Relaxed structures from a DFT study of these cases:
- bulk wurtzite Al0.67Sc0.33N; ordered alloy with zigzag chains of the rarer cation, stress-free
- bulk fcc Al; stress-free
- a shorted capacitor of wurtzite Al0.67Sc0.33N (0001) between Al(111) electrodes; 10 cation planes thick, ordered alloy with zigzag chains of the rarer cation, fcc Al strained to fit the film, abrupt single-domain model

They can include metastable forms, forms that only their symmetry keeps from distorting, and reference structures, such as a clean host or a free molecule. Many lattices were held, and may come from another functional. Learned potentials proposed many of the starting structures, and made any amorphous part.

A periodic stack of film and electrode (40 Al, 30 N and 10 Sc atoms), relaxed in r2SCAN+rVV10 with its third lattice vector free:
80
Lattice="5.6364 0 0 -2.8182 4.9051 0 1.6805 -0.1355 37.2082" pbc="T T T"
Al 2.859 1.779 0.008
Al 0.044 3.313 0.018
N 5.508 0.095 1.929
N 2.927 1.881 1.87
N 0.11 3.214 1.877
Sc 1.941 0.095 2.336
Al 4.715 1.752 2.437
Al 1.899 3.342 2.438
N 4.649 1.859 4.321
N 1.832 3.235 4.322
N 2.043 0.095 4.509
Sc 5.604 0.095 4.878
Al 2.864 1.776 4.912
Al 0.045 3.319 4.91
N 2.944 1.879 6.799
N 0.125 3.217 6.797
N 5.529 0.095 7.03
Sc 1.99 0.095 7.326
Al 4.717 1.784 7.415
Al 1.898 3.312 7.415
N 4.639 1.885 9.294
N 1.82 3.214 9.295
N 2.062 0.097 9.486
Sc 5.604 0.097 9.792
Al 2.864 1.778 9.904
Al 0.046 3.321 9.904
N 2.938 1.879 11.783
N 0.119 3.222 11.783
N 5.524 0.098 11.958
Sc 1.972 0.098 12.296
Al 4.718 1.776 12.381
Al 1.899 3.325 12.38
N 4.642 1.877 14.26
N 1.824 3.225 14.259
N 2.051 0.098 14.468
Sc 5.597 0.098 14.794
Al 2.865 1.785 14.864
Al 0.047 3.318 14.864
N 2.946 1.89 16.74
N 0.13 3.213 16.741
N 5.521 0.099 16.968
Sc 1.994 0.1 17.238
Al 4.714 1.791 17.36
Al 1.897 3.312 17.365
N 4.634 1.9 19.239
N 1.819 3.204 19.248
N 2.081 0.1 19.38
Sc 5.623 0.104 19.675
Al 2.863 1.763 19.85
Al 0.039 3.338 19.843
N 0.099 3.236 21.738
N 5.513 0.107 21.788
N 2.924 1.862 21.753
Al 4.726 1.747 22.3
Al 1.905 3.364 22.269
Sc 1.915 0.093 22.351
Al 5.96 0.837 24.976
Al 1.722 3.248 24.98
Al 4.517 3.243 24.972
Al 3.151 0.772 25.05
Al 4.573 -0.031 27.311
Al 0.328 2.438 27.273
Al 3.149 2.446 27.295
Al 1.735 -0.015 27.41
Al 4.545 1.596 29.588
Al 1.726 1.627 29.725
Al 0.329 4.039 29.698
Al 3.113 4.018 29.711
Al 3.19 0.752 31.936
Al 5.923 0.803 31.954
Al 4.502 3.149 31.971
Al 1.703 3.204 32.365
Al 1.736 -0.062 33.947
Al 0.374 2.092 34.676
Al 3.28 2.614 34.671
Al 4.175 -0.009 34.824
N 3.45 3.011 36.548
N 0.643 1.816 36.557
N 3.825 -0.047 36.778
Sc 1.654 -0.043 36.907
